Relaxed structures from a DFT study of N2O adsorbed on dried amorphous SiO2, with strained, exposed Si and 1.4 free OH per nm²

They can include metastable forms and reference structures, such as a clean host or a free molecule. Learned potentials proposed many of the starting structures, and made any amorphous part.

A slab (H8N2O59Si29), relaxed in r2SCAN+rVV10 with the first 34 atoms held:
98
Lattice="12.0481 0 0 -0.1842 12.0409 0 0 0 27" pbc="T T F"
H 6.495 8.504 5
H 1.397 2.37 5.221
H 5.891 4.253 5.189
H 11.44 11.547 5.236
O 0.269 11.591 5.618
O 0.771 2.226 5.933
O 8.161 3.645 6.092
H 10.633 4.226 6.212
Si 6.606 3.958 6.436
Si 6.571 8.685 6.449
Si 0.771 0.764 6.654
O 7.192 10.182 6.744
H 2.94 4.14 6.884
Si 9.444 3.98 7.027
O 5.941 2.668 7.147
O 7.549 7.546 7.092
O 5.076 8.57 7.086
O 2.237 0.405 7.21
O 6.488 5.182 7.481
O 9.145 0.083 7.704
O 11.695 0.874 7.784
O 9.067 5.368 7.81
O 3.884 10.753 7.875
O 9.703 2.679 7.951
Si 7.654 6.183 7.968
Si 7.948 10.878 8
Si 3.326 0.06 8.346
Si 10.2 1.178 8.301
Si 4.285 9.267 8.312
O 8.806 9.659 8.647
O 2.967 8.441 8.835
O 6.863 11.426 9.101
O 5.329 9.28 9.562
O 2.308 11.819 9.685
Si 2.983 4.292 8.356
O 3.071 5.884 8.527
Si 5.343 2.503 8.634
O 4.484 1.141 8.65
O 4.34 3.697 9.006
O 1.749 3.636 9.203
O 6.6 2.63 9.64
O 7.394 6.4 9.555
Si 2.861 7.041 9.605
O 10.46 1.073 9.87
O 1.403 6.8 10.274
Si 9.108 9.525 10.276
O 9.17 3.24 10.546
O 4.092 7.125 10.672
O 10.524 10.163 10.722
Si 7.067 11.62 10.684
Si 7.733 2.514 10.761
Si 1.371 3.32 10.762
O 9.009 7.995 10.787
O 8.116 0.933 10.879
Si 10.459 2.294 10.922
O 11.811 3.158 10.872
Si 7.735 7.005 11.017
Si 5.047 8.424 10.955
O 7.951 10.334 11.085
Si 2.03 0.291 11.163
O 2.089 1.93 11.23
O 6.447 7.863 11.529
O 0.314 11.904 11.498
O 5.788 11.918 11.643
O 1.78 4.627 11.673
Si 1.202 6.165 11.757
O 4.307 9.393 12.004
Si 11.334 10.753 12.008
O 7.208 2.981 12.187
O 8.073 5.902 12.156
O 10.227 1.591 12.339
O 11.737 6.115 12.342
O 2.826 11.64 12.256
O 0.21 9.543 12.561
O 1.94 7.3 12.686
Si 3.605 10.434 13.025
O 10.245 11.323 13.133
Si 9.321 0.519 13.215
Si 6.254 0.074 13.278
O 7.687 11.704 13.323
N 4.697 5.22 13.437
Si 1.198 8.575 13.419
Si 7.518 2.649 13.746
Si 8.27 5.68 13.771
N 4.543 6.21 13.95
Si 11.42 6.339 13.945
O 2.457 9.566 13.863
O 4.852 11.164 13.866
O 6.245 1.572 13.98
O 9.814 6.121 14.116
O 8.807 1.746 14.227
O 7.841 4.166 14.279
O 0.091 7.774 14.369
O 4.382 7.248 14.483
O 7.271 6.625 14.624
H 7.419 7.573 14.628
O 0.143 5.244 14.86
H 11.788 4.379 14.959

A slab (H8N2O59Si29), relaxed in r2SCAN+rVV10 with the first 34 atoms held:
98
Lattice="12.0481 0 0 -0.1842 12.0409 0 0 0 27" pbc="T T F"
H 6.495 8.504 5
H 1.397 2.37 5.221
H 5.891 4.253 5.189
H 11.44 11.547 5.236
O 0.269 11.591 5.618
O 0.771 2.226 5.933
O 8.161 3.645 6.092
H 10.633 4.226 6.212
Si 6.606 3.958 6.436
Si 6.571 8.685 6.449
Si 0.771 0.764 6.654
O 7.192 10.182 6.744
H 2.94 4.14 6.884
Si 9.444 3.98 7.027
O 5.941 2.668 7.147
O 7.549 7.546 7.092
O 5.076 8.57 7.086
O 2.237 0.405 7.21
O 6.488 5.182 7.481
O 9.145 0.083 7.704
O 11.695 0.874 7.784
O 9.067 5.368 7.81
O 3.884 10.753 7.875
O 9.703 2.679 7.951
Si 7.654 6.183 7.968
Si 7.948 10.878 8
Si 3.326 0.06 8.346
Si 10.2 1.178 8.301
Si 4.285 9.267 8.312
O 8.806 9.659 8.647
O 2.967 8.441 8.835
O 6.863 11.426 9.101
O 5.329 9.28 9.562
O 2.308 11.819 9.685
Si 2.994 4.293 8.356
O 3.076 5.885 8.522
Si 5.346 2.498 8.632
O 4.482 1.142 8.65
O 4.353 3.7 9.009
O 1.765 3.633 9.206
O 6.617 2.597 9.623
O 7.392 6.402 9.552
Si 2.864 7.039 9.604
O 10.447 1.067 9.871
O 1.408 6.791 10.276
Si 9.116 9.517 10.271
O 9.171 3.23 10.562
O 4.098 7.119 10.665
O 10.541 10.148 10.697
Si 7.071 11.611 10.685
Si 7.731 2.51 10.764
Si 1.377 3.318 10.761
O 9.015 7.989 10.784
O 8.115 0.928 10.927
Si 10.467 2.288 10.925
O 11.816 3.155 10.854
Si 7.734 7.006 11.015
Si 5.048 8.419 10.956
O 7.97 10.338 11.085
Si 2.028 0.289 11.162
O 2.092 1.928 11.234
O 6.456 7.879 11.517
O 0.31 11.906 11.485
O 5.787 11.895 11.641
O 1.782 4.622 11.678
Si 1.203 6.16 11.762
O 4.3 9.382 12.008
Si 11.331 10.751 11.986
O 8.056 5.892 12.145
O 7.16 3.005 12.162
O 10.264 1.583 12.343
O 11.737 6.105 12.346
O 2.817 11.631 12.257
O 0.212 9.554 12.56
O 1.933 7.303 12.687
Si 3.598 10.425 13.025
O 10.221 11.308 13.095
Si 9.311 0.524 13.193
Si 6.247 0.063 13.276
O 7.679 11.691 13.346
Si 1.188 8.573 13.416
Si 7.486 2.663 13.719
Si 8.238 5.694 13.767
Si 11.397 6.341 13.943
O 2.456 9.553 13.87
O 4.843 11.157 13.867
O 6.226 1.571 13.955
O 9.791 6.123 14.104
O 8.784 1.772 14.171
O 7.795 4.176 14.262
O 0.07 7.781 14.361
O 7.249 6.655 14.601
H 7.559 7.545 14.784
O 0.108 5.255 14.879
H 11.741 4.397 14.989
N 8.751 9.194 15.267
N 9.055 10.232 15.571
O 9.372 11.322 15.883

A slab (H8N2O59Si29), relaxed in r2SCAN+rVV10 with the first 34 atoms held:
98
Lattice="12.0481 0 0 -0.1842 12.0409 0 0 0 27" pbc="T T F"
H 6.495 8.504 5
H 1.397 2.37 5.221
H 5.891 4.253 5.189
H 11.44 11.547 5.236
O 0.269 11.591 5.618
O 0.771 2.226 5.933
O 8.161 3.645 6.092
H 10.633 4.226 6.212
Si 6.606 3.958 6.436
Si 6.571 8.685 6.449
Si 0.771 0.764 6.654
O 7.192 10.182 6.744
H 2.94 4.14 6.884
Si 9.444 3.98 7.027
O 5.941 2.668 7.147
O 7.549 7.546 7.092
O 5.076 8.57 7.086
O 2.237 0.405 7.21
O 6.488 5.182 7.481
O 9.145 0.083 7.704
O 11.695 0.874 7.784
O 9.067 5.368 7.81
O 3.884 10.753 7.875
O 9.703 2.679 7.951
Si 7.654 6.183 7.968
Si 7.948 10.878 8
Si 3.326 0.06 8.346
Si 10.2 1.178 8.301
Si 4.285 9.267 8.312
O 8.806 9.659 8.647
O 2.967 8.441 8.835
O 6.863 11.426 9.101
O 5.329 9.28 9.562
O 2.308 11.819 9.685
Si 2.984 4.294 8.354
O 3.071 5.886 8.519
Si 5.341 2.503 8.632
O 4.482 1.143 8.651
O 4.34 3.699 9.006
O 1.753 3.636 9.204
O 6.596 2.627 9.64
O 7.39 6.383 9.557
Si 2.864 7.04 9.602
O 10.462 1.08 9.871
O 1.406 6.794 10.272
Si 9.108 9.518 10.277
O 9.165 3.247 10.535
O 4.096 7.119 10.665
O 9.018 7.978 10.744
O 10.519 10.164 10.737
Si 7.071 11.615 10.682
Si 7.735 2.512 10.754
Si 1.375 3.321 10.761
O 8.118 0.932 10.874
Si 10.458 2.309 10.915
O 11.813 3.168 10.868
Si 7.743 7.002 11.015
Si 5.053 8.415 10.953
O 7.95 10.328 11.083
Si 2.027 0.288 11.162
O 2.089 1.929 11.232
O 6.455 7.861 11.517
O 0.31 11.908 11.492
O 5.79 11.914 11.641
O 1.79 4.626 11.675
Si 1.206 6.163 11.756
O 4.311 9.379 12.01
Si 11.329 10.762 12.015
O 7.207 2.977 12.181
O 8.075 5.9 12.163
O 10.216 1.624 12.338
O 11.739 6.104 12.338
O 2.82 11.628 12.256
O 0.211 9.564 12.585
O 1.934 7.306 12.683
Si 3.605 10.424 13.023
O 10.262 11.366 13.145
Si 9.325 0.546 13.216
Si 6.255 0.068 13.274
O 7.695 11.719 13.316
Si 1.189 8.572 13.422
O 9.142 8.745 13.474
Si 7.504 2.646 13.744
Si 8.278 5.676 13.775
Si 11.427 6.314 13.944
O 2.467 9.547 13.87
O 4.852 11.159 13.862
O 6.235 1.569 13.974
O 9.835 6.02 14.134
O 8.801 1.764 14.232
O 7.771 4.172 14.283
O 0.078 7.764 14.365
N 8.934 9.205 14.54
O 7.401 6.74 14.628
O 0.188 5.239 14.851
H 6.538 6.463 14.938
H 11.839 4.373 14.965
N 8.74 9.65 15.554

A slab (H8N2O59Si29), relaxed in r2SCAN+rVV10 with the first 34 atoms held:
98
Lattice="12.0481 0 0 -0.1842 12.0409 0 0 0 27" pbc="T T F"
H 6.495 8.504 5
H 1.397 2.37 5.221
H 5.891 4.253 5.189
H 11.44 11.547 5.236
O 0.269 11.591 5.618
O 0.771 2.226 5.933
O 8.161 3.645 6.092
H 10.633 4.226 6.212
Si 6.606 3.958 6.436
Si 6.571 8.685 6.449
Si 0.771 0.764 6.654
O 7.192 10.182 6.744
H 2.94 4.14 6.884
Si 9.444 3.98 7.027
O 5.941 2.668 7.147
O 7.549 7.546 7.092
O 5.076 8.57 7.086
O 2.237 0.405 7.21
O 6.488 5.182 7.481
O 9.145 0.083 7.704
O 11.695 0.874 7.784
O 9.067 5.368 7.81
O 3.884 10.753 7.875
O 9.703 2.679 7.951
Si 7.654 6.183 7.968
Si 7.948 10.878 8
Si 3.326 0.06 8.346
Si 10.2 1.178 8.301
Si 4.285 9.267 8.312
O 8.806 9.659 8.647
O 2.967 8.441 8.835
O 6.863 11.426 9.101
O 5.329 9.28 9.562
O 2.308 11.819 9.685
Si 2.978 4.298 8.354
O 3.076 5.889 8.521
Si 5.34 2.506 8.634
O 4.485 1.141 8.652
O 4.33 3.694 9.007
O 1.74 3.655 9.207
O 6.591 2.65 9.647
O 7.396 6.403 9.552
Si 2.865 7.041 9.604
O 10.473 1.083 9.869
O 1.408 6.792 10.275
Si 9.108 9.527 10.278
O 9.173 3.25 10.537
O 4.094 7.125 10.671
O 10.524 10.168 10.728
Si 7.072 11.626 10.681
O 8.122 0.941 10.844
Si 7.739 2.519 10.751
Si 1.371 3.327 10.765
O 9.014 7.996 10.785
Si 10.459 2.303 10.921
O 11.812 3.168 10.888
Si 7.741 7.005 11.016
Si 5.053 8.42 10.956
O 7.953 10.34 11.085
Si 2.03 0.295 11.16
O 2.095 1.936 11.215
O 6.452 7.859 11.522
O 0.313 11.916 11.496
O 5.794 11.938 11.641
O 1.795 4.629 11.686
Si 1.211 6.17 11.764
O 4.32 9.393 12.012
Si 11.338 10.761 12.009
O 8.074 5.881 12.137
O 7.225 2.965 12.19
O 10.211 1.602 12.335
O 11.746 6.118 12.348
O 2.826 11.641 12.253
O 0.228 9.558 12.558
O 1.949 7.309 12.686
Si 3.614 10.442 13.022
O 10.261 11.335 13.141
Si 9.335 0.524 13.228
Si 6.261 0.087 13.276
O 7.695 11.728 13.308
Si 1.205 8.583 13.417
N 4.652 4.674 13.702
Si 7.546 2.649 13.752
N 3.938 3.811 13.827
Si 8.274 5.698 13.758
Si 11.416 6.353 13.949
O 2.476 9.562 13.867
O 4.855 11.182 13.862
O 6.256 1.587 13.989
O 3.195 2.909 13.958
O 9.812 6.131 14.114
O 8.826 1.744 14.252
O 7.856 4.17 14.273
O 0.097 7.786 14.365
H 6.406 6.589 14.56
O 7.353 6.744 14.576
O 0.139 5.258 14.867
H 11.775 4.398 14.973
